Relaxed structures: Fm-3m ErAs(100) on Pm-3n Mo3Si(110)

6 cells of ErAs(100) on 3 of Mo3Si(110), with [011] along [1-11]; the film is strained by +4.2% and −1.7% in the plane and −0.1% along its normal. The learned potential PET-MAD placed the film on the substrate, for up to three pairs of terminations. DFT then relaxed up to 6 Å on each side of the interface, with the rest of the substrate held and the rest of the film rigid, and the same atoms of each slab alone.

The interface (30 As, 30 Er, 72 Mo and 24 Si atoms), relaxed in r2SCAN+rVV10:
156
Lattice="4.8845 6.9077 0 -9.7689 6.9077 0 0 0 40.32" pbc="T T F"
Si -2.437 3.529 6.957
Si 2.447 3.529 6.957
Si -4.877 6.836 6.953
Si 0.007 6.836 6.953
Si -2.437 10.437 6.957
Si -4.877 13.744 6.953
Mo -4.88 4.215 7.534
Mo 0.005 4.215 7.534
Mo -7.321 6.153 7.539
Mo -2.437 6.153 7.539
Mo 2.447 6.153 7.539
Mo -4.88 11.122 7.534
Mo -1.219 1.728 8.48
Mo 1.224 1.73 8.481
Mo -6.103 8.636 8.48
Mo -3.661 8.638 8.481
Mo -1.219 8.636 8.48
Mo 1.224 8.638 8.481
Mo -2.44 4.405 9.335
Mo 2.444 4.405 9.335
Mo -4.883 5.958 9.329
Mo 0.002 5.958 9.329
Mo -2.44 11.312 9.335
Mo -4.883 12.866 9.329
Si 0.002 3.447 10.159
Si -7.324 6.918 10.159
Si -2.439 6.918 10.159
Si 2.445 6.918 10.159
Si -4.882 10.354 10.159
Si 0.002 10.354 10.159
Mo 0.001 0.866 11.02
Mo -2.44 2.589 11.021
Mo -4.883 7.774 11.02
Mo 0.001 7.774 11.02
Mo -7.325 9.496 11.021
Mo -2.44 9.496 11.021
Mo -6.106 5.181 11.89
Mo -3.663 5.181 11.89
Mo -1.221 5.181 11.89
Mo 1.221 5.181 11.89
Mo 3.663 5.181 11.89
Mo -3.663 12.088 11.89
Mo 0 2.59 12.753
Mo -7.327 7.771 12.753
Mo -2.442 7.771 12.753
Mo 2.442 7.771 12.753
Mo -4.884 9.498 12.753
Mo 0 9.498 12.753
Si 0 0 13.617
Si -2.442 3.454 13.617
Si 2.442 3.454 13.617
Si -4.884 6.908 13.617
Si 0 6.908 13.617
Si -2.442 10.361 13.617
Mo -4.893 4.333 14.47
Mo -0.006 4.334 14.467
Mo -7.317 6.029 14.47
Mo -2.444 6.03 14.485
Mo 2.449 6.027 14.467
Mo -4.882 11.239 14.485
Mo -1.22 1.727 15.326
Mo -8.545 8.636 15.32
Mo -6.098 8.637 15.339
Mo -3.663 8.635 15.34
Mo -1.227 8.632 15.338
Mo 1.219 8.633 15.32
Mo -2.456 4.271 16.217
Mo 2.452 4.28 16.186
Mo -4.867 6.076 16.192
Mo -0.008 6.082 16.185
Mo -2.458 11.193 16.192
Mo -4.869 12.998 16.216
Si -4.856 3.441 16.992
Si -0.024 3.415 16.977
Si -7.353 6.921 16.994
Si 2.467 6.946 16.977
Si -2.461 6.909 17.07
Si -4.864 10.36 17.07
Mo -4.882 7.819 17.985
Mo 0.019 7.814 17.989
Mo -2.441 9.45 17.986
Mo -7.342 9.456 17.99
Mo 0.009 0.892 18.081
Mo -2.447 2.561 18.081
Mo -6.104 5.181 18.529
Mo -1.221 5.201 18.606
Mo 1.222 5.18 18.59
Mo -6.103 12.07 18.605
Mo -3.681 5.18 18.819
Mo -3.641 12.088 18.819
Mo 0.018 2.973 19.524
Mo 2.437 7.386 19.524
Mo -7.154 7.564 19.507
Mo -0.164 9.705 19.506
Mo -2.168 7.639 19.631
Mo -5.147 9.631 19.631
As -3.209 5.822 21.425
As -4.101 11.444 21.428
Er 0.321 0.476 21.637
Er -2.747 2.976 21.635
Er -6.097 5.18 21.619
Er 2.75 4.156 21.685
Er -0.29 6.202 21.684
As -6.419 8.205 21.777
As -0.891 9.061 21.777
As 0.03 3.344 21.959
As 2.43 7.014 21.958
Er -3.655 8.634 22.012
As -6.095 5.179 24.511
As -2.853 2.903 24.56
Er -3.241 5.723 24.583
As -0.41 6.316 24.57
As -9.337 7.455 24.56
Er -6.529 8.064 24.633
Er -0.776 9.202 24.633
As -6.895 10.95 24.571
Er -4.064 11.542 24.582
Er 0.011 3.447 24.677
Er 2.453 6.911 24.677
As -3.652 8.633 24.681
Er -2.837 2.876 27.449
As 0.012 3.452 27.449
Er -6.094 5.179 27.449
As -3.244 5.754 27.449
Er -0.395 6.33 27.449
As 2.454 6.905 27.449
Er -9.35 7.481 27.449
As -6.501 8.057 27.449
Er -3.651 8.632 27.449
As -0.802 9.208 27.449
Er -6.908 10.935 27.449
As -4.059 11.511 27.449
As -2.84 2.88 30.331
As -6.096 5.183 30.331
As -0.397 6.334 30.331
As -9.352 7.485 30.331
As -3.654 8.636 30.331
As -6.91 10.939 30.331
Er 0.011 3.454 30.366
Er -3.245 5.757 30.366
Er 2.453 6.908 30.366
Er -6.502 8.059 30.366
Er -0.803 9.211 30.366
Er -4.06 11.513 30.366
Er -2.843 2.88 33.154
Er -6.099 5.183 33.154
Er -0.401 6.334 33.154
Er -9.355 7.485 33.154
Er -3.657 8.636 33.154
Er -6.913 10.939 33.154
As 0.009 3.456 33.3
As -3.248 5.758 33.3
As 2.451 6.91 33.3
As -6.504 8.061 33.3
As -0.805 9.212 33.3
As -4.062 11.515 33.3

The strained slab of Fm-3m ErAs(100) alone (30 As and 30 Er atoms), relaxed in r2SCAN+rVV10:
60
Lattice="4.8845 6.9077 0 -9.7689 6.9077 0 0 0 25.6" pbc="T T F"
As 0.028 3.449 7.033
As -3.229 5.751 7.033
As 2.47 6.902 7.033
As -6.485 8.054 7.033
As -0.786 9.205 7.033
As -4.043 11.508 7.033
Er -2.822 2.873 7.197
Er -6.078 5.176 7.197
Er -0.38 6.327 7.197
Er -9.335 7.478 7.197
Er -3.636 8.629 7.197
Er -6.892 10.932 7.197
Er 0.028 3.448 9.931
Er -3.228 5.751 9.931
Er 2.47 6.902 9.931
Er -6.485 8.053 9.931
Er -0.786 9.205 9.931
Er -4.043 11.507 9.931
As -2.821 2.873 9.964
As -6.078 5.175 9.964
As -0.379 6.327 9.964
As -9.334 7.478 9.964
As -3.635 8.629 9.964
As -6.892 10.932 9.964
Er -2.821 2.872 12.8
As 0.028 3.448 12.8
Er -6.077 5.175 12.8
As -3.228 5.75 12.8
Er -0.379 6.326 12.8
As 2.471 6.902 12.8
Er -9.333 7.477 12.8
As -6.484 8.053 12.8
Er -3.635 8.629 12.8
As -0.786 9.204 12.8
Er -6.891 10.931 12.8
As -4.042 11.507 12.8
As -2.823 2.876 15.683
Er 0.027 3.451 15.718
As -6.079 5.179 15.683
Er -3.229 5.753 15.718
As -0.381 6.33 15.683
Er 2.47 6.905 15.718
As -9.336 7.482 15.683
Er -6.485 8.056 15.718
As -3.637 8.633 15.683
Er -0.787 9.207 15.718
As -6.893 10.935 15.683
Er -4.043 11.51 15.718
Er -2.826 2.877 18.506
Er -6.083 5.179 18.506
Er -0.384 6.33 18.506
Er -9.339 7.482 18.506
Er -3.64 8.633 18.506
Er -6.897 10.935 18.506
As 0.025 3.452 18.652
As -3.231 5.755 18.652
As 2.467 6.906 18.652
As -6.487 8.057 18.652
As -0.789 9.209 18.652
As -4.045 11.511 18.652

The interface (30 As, 30 Er, 72 Mo and 24 Si atoms), relaxed in r2SCAN+rVV10:
156
Lattice="4.8845 6.9077 0 -9.7689 6.9077 0 0 0 40.32" pbc="T T F"
Si -4.877 6.823 6.687
Si 0.007 6.823 6.687
Si -4.877 13.731 6.687
Mo -4.878 4.251 7.448
Mo 0.006 4.251 7.448
Mo -7.321 6.243 7.385
Mo -2.437 6.243 7.385
Mo 2.447 6.243 7.385
Mo -4.878 11.159 7.448
Mo -1.197 1.677 8.315
Mo -8.566 8.586 8.318
Mo -6.082 8.585 8.315
Mo -3.682 8.586 8.318
Mo -1.197 8.585 8.315
Mo 1.203 8.586 8.318
Mo -2.442 4.346 8.956
Mo 2.442 4.346 8.956
Mo -2.442 11.253 8.956
Mo -4.885 5.957 9.111
Mo 0 5.957 9.111
Mo -4.885 12.865 9.111
Si 0 3.431 9.956
Si -7.326 6.879 9.965
Si -2.441 6.879 9.965
Si 2.443 6.879 9.965
Si -4.884 10.339 9.956
Si 0 10.339 9.956
Mo 0 0.858 10.818
Mo -2.442 2.606 10.779
Mo -4.884 7.766 10.818
Mo 0 7.766 10.818
Mo -7.326 9.514 10.779
Mo -2.442 9.514 10.779
Mo -6.111 5.164 11.665
Mo -3.661 5.163 11.664
Mo -1.227 5.164 11.665
Mo 1.223 5.163 11.664
Mo -6.111 12.072 11.665
Mo -3.661 12.07 11.664
Mo 0 2.59 12.519
Mo -7.327 7.771 12.519
Mo -2.442 7.771 12.519
Mo 2.442 7.771 12.519
Mo -4.884 9.498 12.519
Mo 0 9.498 12.519
Si 0 0 13.382
Si -2.442 3.454 13.382
Si 2.442 3.454 13.382
Si -4.884 6.908 13.382
Si 0 6.908 13.382
Si -2.442 10.361 13.382
Mo -4.884 4.317 14.246
Mo 0 4.317 14.246
Mo -7.327 6.044 14.246
Mo -2.442 6.044 14.246
Mo 2.442 6.044 14.246
Mo -4.884 11.225 14.246
Mo -1.22 1.723 15.1
Mo 1.206 1.708 15.083
Mo -6.094 8.622 15.082
Mo -3.671 8.615 15.092
Mo -1.215 8.63 15.098
Mo 1.205 8.626 15.1
Mo -2.454 4.297 15.946
Mo 2.429 4.285 15.919
Mo -4.877 6.06 15.99
Mo 0.004 6.058 15.954
Mo -2.445 11.189 15.953
Mo -4.889 12.975 15.97
Si -0.002 3.375 16.834
Si -7.321 6.898 16.783
Si -2.449 6.882 16.792
Si 2.449 6.913 16.774
Si -4.893 10.291 16.81
Si 0.001 10.334 16.864
Mo -2.461 2.475 17.649
Mo -7.329 9.352 17.608
Mo -2.445 9.366 17.66
Mo -0.02 7.8 17.82
Mo -0.001 0.863 17.897
Mo -4.874 7.787 17.879
Mo -1.242 5.119 18.417
Mo -6.122 5.152 18.436
Mo 1.196 5.189 18.384
Mo 3.657 5.174 18.371
Mo -3.668 12.109 18.411
Mo -3.688 5.192 18.499
Mo 2.402 7.555 19.314
Mo -7.151 7.541 19.41
Mo -2.126 7.536 19.405
Mo -4.955 9.861 19.485
Mo -0.003 2.77 19.58
Mo -0.083 9.608 19.591
Si 2.394 3.461 19.765
Si -2.446 3.41 19.948
Si -2.54 10.324 19.888
Er -4.724 13.344 21.627
Er -0.552 5.295 21.745
As 2.244 5.965 21.819
As -1.02 8.199 21.752
As -3.471 4.676 21.903
Er -4.009 7.544 21.874
As -6.795 7.05 21.961
As -4.255 10.426 21.988
As -0.158 2.375 22.115
Er 1.879 8.715 22.225
Er -1.345 11.183 22.191
Er -7.138 9.839 22.3
As -0.607 5.29 24.742
Er 2.25 5.878 24.821
As -3.881 7.563 24.77
Er -1.057 8.129 24.82
As -4.691 13.323 24.759
Er -0.212 2.392 24.867
Er -3.424 4.722 24.865
Er -6.757 6.996 24.865
As 1.788 8.735 24.927
Er -4.267 10.474 24.858
As -1.419 11.031 24.901
As -7.113 9.902 24.964
As -0.212 2.399 27.698
As -3.469 4.702 27.698
Er -0.62 5.277 27.698
As 2.23 5.853 27.698
As -6.725 7.004 27.698
Er -3.876 7.58 27.698
As -1.026 8.156 27.698
Er 1.823 8.731 27.698
Er -7.132 9.883 27.698
As -4.283 10.458 27.698
Er -1.433 11.034 27.698
Er -4.69 13.336 27.698
Er -0.214 2.402 30.615
Er -3.47 4.705 30.615
As -0.622 5.281 30.58
Er 2.229 5.856 30.615
Er -6.726 7.007 30.615
As -3.878 7.584 30.58
Er -1.028 8.158 30.615
As 1.821 8.735 30.58
As -7.134 9.887 30.58
Er -4.284 10.461 30.615
As -1.436 11.038 30.58
As -4.692 13.341 30.58
Er -0.625 5.282 33.403
Er -3.881 7.584 33.403
Er 1.817 8.735 33.403
Er -7.138 9.887 33.403
Er -1.439 11.038 33.403
Er -4.695 13.341 33.403
As -0.216 2.404 33.55
As -3.472 4.706 33.55
As 2.226 5.857 33.55
As -6.728 7.009 33.55
As -1.03 8.16 33.55
As -4.286 10.463 33.55

The interface (30 As, 30 Er, 72 Mo and 24 Si atoms), relaxed in r2SCAN+rVV10:
156
Lattice="4.8845 6.9077 0 -9.7689 6.9077 0 0 0 40.32" pbc="T T F"
Mo -4.852 4.108 6.976
Mo 0.033 4.108 6.976
Mo -7.301 6.247 6.979
Mo -2.416 6.247 6.979
Mo 2.468 6.247 6.979
Mo -4.852 11.016 6.976
Mo -1.222 1.735 7.837
Mo -8.551 8.627 7.836
Mo -6.106 8.642 7.837
Mo -3.667 8.627 7.836
Mo -1.222 8.642 7.837
Mo 1.218 8.627 7.836
Mo -2.442 4.37 8.426
Mo 2.443 4.37 8.426
Mo -4.885 5.992 8.425
Mo -0.001 5.991 8.425
Mo -2.442 11.278 8.426
Mo -4.885 12.899 8.425
Si -4.882 3.455 9.446
Si 0.002 3.455 9.446
Si -7.325 6.909 9.445
Si -2.441 6.909 9.445
Si 2.444 6.909 9.445
Si -4.882 10.362 9.446
Mo 0 0.836 10.255
Mo -2.441 2.617 10.255
Mo -4.884 7.744 10.255
Mo 0 7.744 10.255
Mo -7.325 9.525 10.255
Mo -2.441 9.525 10.255
Mo -6.107 5.18 11.102
Mo -3.665 5.179 11.101
Mo -1.222 5.18 11.102
Mo 1.22 5.179 11.101
Mo 3.662 5.18 11.102
Mo -3.665 12.087 11.101
Mo 0 2.59 11.968
Mo -7.327 7.771 11.968
Mo -2.442 7.771 11.968
Mo 2.442 7.771 11.968
Mo -4.884 9.498 11.968
Mo 0 9.498 11.968
Si 0 0 12.832
Si -2.442 3.454 12.832
Si 2.442 3.454 12.832
Si -4.884 6.908 12.832
Si 0 6.908 12.832
Si -2.442 10.361 12.832
Mo -4.884 4.317 13.695
Mo 0 4.317 13.695
Mo -7.327 6.044 13.695
Mo -2.442 6.044 13.695
Mo 2.442 6.044 13.695
Mo -4.884 11.225 13.695
Mo -1.223 1.723 14.536
Mo -6.105 8.639 14.537
Mo -3.668 8.643 14.544
Mo -1.222 8.635 14.544
Mo 1.226 8.626 14.544
Mo 1.221 1.727 14.561
Mo -2.447 4.303 15.391
Mo 2.455 4.327 15.409
Mo -4.878 6.06 15.391
Mo -0.005 6.058 15.404
Mo -2.438 11.212 15.404
Mo -4.897 12.942 15.409
Si 0.005 3.46 16.247
Si -7.331 6.902 16.247
Si -2.452 6.926 16.284
Si 2.423 6.902 16.311
Si 0.01 10.344 16.283
Si -4.864 10.368 16.311
Mo -0.046 0.919 17.097
Mo -2.47 2.513 17.113
Mo -4.856 7.849 17.113
Mo -0.012 7.858 17.143
Mo -7.279 9.443 17.098
Mo -2.43 9.412 17.143
Mo -6.119 5.144 17.87
Mo -1.208 5.218 17.87
Mo -3.663 5.181 18.004
Mo 1.24 5.183 17.977
Mo -3.682 12.087 17.978
Mo 3.663 5.18 18.057
Mo 0.009 2.701 18.762
Mo -7.335 7.662 18.764
Mo -2.465 7.699 18.978
Mo 2.379 7.727 19.019
Mo -4.819 9.543 19.019
Mo 0.024 9.57 18.977
Si -2.335 3.459 19.44
Si -4.99 6.902 19.44
Si -0.015 0.127 19.596
Si -0.068 6.843 19.561
Si -7.315 10.234 19.597
Si -2.371 10.427 19.56
As -4.007 8.145 21.447
As 1.575 9.124 21.447
Er -3.658 5.182 21.542
Er -0.387 2.868 21.741
Er 2.052 6.241 21.748
Er -6.926 7.496 21.744
As -0.766 5.766 21.816
Er -1.216 8.636 21.839
Er -4.481 11.029 21.752
As -1.665 11.505 21.817
As 2.445 3.472 21.966
As -4.873 13.799 21.965
As -3.656 5.181 24.494
Er -3.246 2.31 24.621
As -0.425 2.876 24.601
Er -0.804 5.774 24.624
As 2.046 6.358 24.608
As -6.888 7.487 24.601
Er -4.067 8.053 24.622
As -1.214 8.635 24.639
As -4.474 10.912 24.609
Er -1.624 11.496 24.624
Er 0 0.009 24.693
Er -7.314 10.354 24.694
As -3.249 2.303 27.465
Er -0.4 2.878 27.465
As -6.505 4.605 27.465
Er -3.656 5.181 27.465
As -0.807 5.757 27.465
Er 2.042 6.332 27.465
As -9.762 6.908 27.465
Er -6.912 7.484 27.465
As -4.063 8.059 27.465
Er -1.214 8.635 27.465
As -7.319 10.362 27.465
Er -4.47 10.937 27.465
As -0.402 2.883 30.348
As -3.658 5.185 30.348
As 2.04 6.336 30.348
As -6.915 7.488 30.348
As -1.216 8.639 30.348
As -4.472 10.941 30.348
Er -3.25 2.306 30.383
Er -6.507 4.608 30.383
Er -0.808 5.759 30.383
Er -9.763 6.911 30.383
Er -4.064 8.062 30.383
Er -7.321 10.365 30.383
Er -0.406 2.883 33.17
Er -3.662 5.185 33.17
Er 2.037 6.336 33.17
Er -6.918 7.488 33.17
Er -1.22 8.639 33.17
Er -4.476 10.942 33.17
As 0.004 0.005 33.317
As -3.252 2.307 33.317
As 2.446 3.458 33.317
As -6.509 4.61 33.317
As -0.81 5.761 33.317
As -4.066 8.063 33.317
